Relaxed structures: I4/mcm Hf2Ge(211) on Fm-3m TiC(100)

2 cells of Hf2Ge(211) on 10 of TiC(100), with [01-1] along [010]; the film is strained by +4.0% and +1.6% in the plane and −1.4% along its normal. The learned potential PET-MAD placed the film on the substrate, for up to three pairs of terminations. DFT then relaxed up to 6 Å on each side of the interface, with the rest of the substrate held and the rest of the film rigid, and the same atoms of each slab alone.

The interface (60 C, 20 Ge, 40 Hf and 60 Ti atoms), relaxed in r2SCAN+rVV10:
180
Lattice="-6.1178 6.1178 0 -9.1767 -6.1178 0 0 0 38.4" pbc="T T F"
C -9.178 -3.059 7.186
C -6.119 -3.059 7.186
C -12.236 0 7.186
C -9.178 0 7.186
C -6.119 0 7.186
C -3.06 0 7.186
C -0.001 0 7.186
C -9.178 3.059 7.186
C -6.119 3.059 7.186
C -3.06 3.059 7.186
Ti -7.649 -4.588 7.287
Ti -10.708 -1.529 7.287
Ti -7.649 -1.529 7.287
Ti -4.59 -1.529 7.287
Ti -10.708 1.53 7.287
Ti -7.649 1.53 7.287
Ti -4.59 1.53 7.287
Ti -1.531 1.53 7.287
Ti -7.649 4.589 7.287
Ti -4.59 4.589 7.287
C -7.649 -4.589 9.36
Ti -9.178 -3.057 9.376
Ti -6.119 -3.057 9.376
C -10.708 -1.53 9.36
C -7.649 -1.53 9.36
C -4.59 -1.53 9.36
Ti -12.237 0.002 9.376
Ti -9.178 0.002 9.376
Ti -6.119 0.002 9.376
Ti -3.06 0.002 9.376
Ti -0.001 0.002 9.376
C -10.708 1.529 9.36
C -7.649 1.529 9.36
C -4.59 1.529 9.36
C -1.531 1.529 9.36
Ti -9.178 3.061 9.376
Ti -6.119 3.061 9.376
Ti -3.06 3.061 9.376
C -7.649 4.588 9.36
C -4.59 4.588 9.36
Ti -7.648 -4.586 11.521
C -9.177 -3.06 11.513
C -6.118 -3.06 11.513
Ti -10.707 -1.527 11.521
Ti -7.648 -1.527 11.521
Ti -4.589 -1.527 11.521
C -12.236 -0.001 11.513
C -9.177 -0.001 11.513
C -6.118 -0.001 11.513
C -3.059 -0.001 11.513
C 0 -0.001 11.513
Ti -10.707 1.532 11.521
Ti -7.648 1.532 11.521
Ti -4.589 1.532 11.521
Ti -1.531 1.532 11.521
C -9.177 3.058 11.513
C -6.118 3.058 11.513
C -3.059 3.058 11.513
Ti -7.648 4.591 11.521
Ti -4.589 4.591 11.521
C -7.648 -4.59 13.686
Ti -9.171 -3.057 13.657
Ti -6.117 -3.05 13.673
C -10.702 -1.528 13.688
C -7.648 -1.526 13.684
C -4.593 -1.523 13.695
Ti -12.225 0.014 13.652
Ti -9.171 0.009 13.656
Ti -6.11 0.004 13.679
Ti -3.066 -0.001 13.684
Ti -0.017 0.005 13.659
C -10.711 1.535 13.686
C -7.647 1.538 13.683
C -4.583 1.529 13.684
C -1.532 1.527 13.688
Ti -6.127 3.049 13.659
Ti -3.052 3.039 13.657
Ti -9.181 3.071 13.674
C -7.652 4.591 13.692
C -4.586 4.584 13.694
Ti -4.58 4.578 15.703
Ti -7.636 -4.622 15.799
C -9.174 -3.057 15.835
Ti -10.708 -1.527 15.764
Ti -7.646 -1.511 15.801
C -12.229 -0.02 15.847
C -9.182 0.019 15.835
Ti -7.649 1.547 15.806
Ti -4.571 1.532 15.838
Ti -1.536 1.525 15.809
Ti -10.713 1.554 15.799
C -9.19 3.071 15.85
C -6.105 3.069 15.848
Ti -7.654 4.594 15.832
C -6.108 6.102 15.834
C -6.132 -3.053 15.871
C -12.224 -3.037 15.871
Ti -4.595 -1.519 15.855
C -6.124 0.015 15.855
C -3.054 -0.001 15.902
Ti -9.155 -3.05 17.83
Ti -9.163 0.073 17.849
Ti -12.146 -3.086 17.948
Ti -6.193 -3.041 17.929
Ti -12.133 0.001 17.907
Ti -6.15 0.043 17.916
Ti -0.052 0.019 17.873
Ti -6.136 3.027 17.901
Ti -9.197 3.06 17.927
C -7.649 -4.674 18.041
Ti -3.051 -0.006 18.028
C -4.55 1.545 18.026
C -10.64 -4.593 18.084
C -7.709 -1.517 18.102
C -4.668 -1.494 18.112
C -10.752 1.523 18.088
C -7.637 1.545 18.067
C -7.586 4.588 18.115
C -10.665 -1.528 18.344
C -4.555 4.243 18.988
Ge -13.677 0.504 19.923
Hf -8.982 -1.327 20.187
Hf -4.535 1.964 20.182
Hf -10.152 -4.395 20.314
Hf -5.305 -1.343 20.341
Ge -9.03 3.448 20.327
Hf -10.915 1.507 20.35
Hf -6.417 4.618 20.403
Hf -7.417 1.352 20.505
Hf -12.022 -1.609 20.658
Ge -7.263 -3.308 21.051
Ge -2.85 -0.19 21.076
Ge -7.319 -0.89 22.333
Ge -2.819 2.194 22.372
Hf -13.629 0.507 22.635
Hf -9.025 3.606 22.809
Hf -9.927 0.279 22.875
Hf -5.366 3.391 22.934
Hf -9.393 -2.83 23.007
Hf -4.822 0.256 23.084
Hf -5.727 -3.018 23.386
Hf -1.162 0.065 23.353
Ge -7.381 1.439 23.543
Ge -11.966 -1.602 23.579
Ge -11.943 0.735 24.884
Ge -7.354 3.794 24.884
Hf -7.484 -0.935 25.145
Hf -2.896 2.124 25.145
Hf -8.395 -4.189 25.439
Hf -3.807 -1.13 25.439
Hf -13.972 -1.19 25.597
Hf -9.383 1.869 25.597
Hf -10.301 -1.38 25.892
Hf -5.712 1.679 25.892
Ge -5.838 -3.051 26.153
Ge -1.25 0.008 26.153
Ge -10.408 -3.768 27.394
Ge -5.819 -0.709 27.394
Hf -12.05 0.695 27.725
Hf -7.462 3.754 27.725
Hf -8.408 0.48 28.01
Hf -3.819 3.538 28.01
Hf -7.852 -2.618 28.112
Hf -3.263 0.441 28.112
Hf -14.862 0.229 28.426
Hf -10.274 3.288 28.426
Ge -10.44 -1.437 28.659
Ge -5.852 1.622 28.659
Hf -10.521 -3.865 30.161
Hf -5.932 -0.806 30.161
Ge -10.43 0.952 30.154
Ge -5.841 4.011 30.154
Hf -6.856 -3.964 30.467
Hf -12.47 -1.044 30.542
Hf -2.268 -0.905 30.467
Hf -7.882 2.015 30.542
Hf -8.769 -1.274 30.797
Hf -4.181 1.785 30.797
Ge -8.81 -5.788 31.272
Ge -4.222 -2.73 31.272

The strained slab of I4/mcm Hf2Ge(211) alone (20 Ge and 40 Hf atoms), relaxed in r2SCAN+rVV10:
60
Lattice="-6.1178 6.1178 0 -9.1767 -6.1178 0 0 0 25.6" pbc="T T F"
Ge -13.563 0.368 7.027
Ge -8.974 3.427 7.027
Hf -9.01 -0.982 7.513
Hf -4.422 2.077 7.513
Hf -9.905 -4.31 7.757
Hf -5.317 -1.251 7.757
Hf -10.919 1.688 7.863
Hf -6.331 4.747 7.862
Ge -7.338 -3.24 8.146
Hf -11.869 -1.509 8.148
Ge -2.75 -0.181 8.146
Hf -7.28 1.55 8.148
Ge -7.328 -0.859 9.654
Ge -2.74 2.199 9.654
Hf -13.591 0.553 9.883
Hf -9.003 3.612 9.883
Hf -9.917 0.323 10.207
Hf -5.329 3.382 10.207
Hf -9.357 -2.75 10.305
Hf -4.769 0.309 10.305
Hf -5.704 -2.973 10.593
Hf -1.115 0.086 10.593
Ge -11.949 -1.585 10.916
Ge -7.36 1.474 10.916
Ge -11.928 0.769 12.162
Ge -7.339 3.828 12.162
Hf -7.469 -0.902 12.423
Hf -2.881 2.157 12.423
Hf -8.38 -4.156 12.717
Hf -3.791 -1.097 12.717
Hf -13.956 -1.157 12.875
Hf -9.368 1.902 12.875
Hf -10.285 -1.346 13.17
Hf -5.697 1.713 13.17
Ge -5.823 -3.018 13.431
Ge -1.234 0.041 13.431
Ge -10.392 -3.735 14.672
Ge -5.804 -0.676 14.672
Hf -12.035 0.728 15.003
Hf -7.447 3.787 15.003
Hf -8.392 0.513 15.288
Hf -3.804 3.572 15.288
Hf -7.837 -2.584 15.389
Hf -3.248 0.475 15.389
Hf -14.847 0.262 15.703
Hf -10.259 3.321 15.703
Ge -10.425 -1.404 15.937
Ge -5.837 1.655 15.937
Hf -10.505 -3.832 17.439
Hf -5.917 -0.773 17.439
Ge -10.415 0.985 17.432
Ge -5.826 4.044 17.432
Hf -6.841 -3.93 17.744
Hf -2.253 -0.871 17.744
Hf -12.455 -1.011 17.819
Hf -7.867 2.048 17.819
Hf -8.754 -1.24 18.075
Hf -4.165 1.819 18.075
Ge -8.795 -5.755 18.55
Ge -4.207 -2.696 18.55
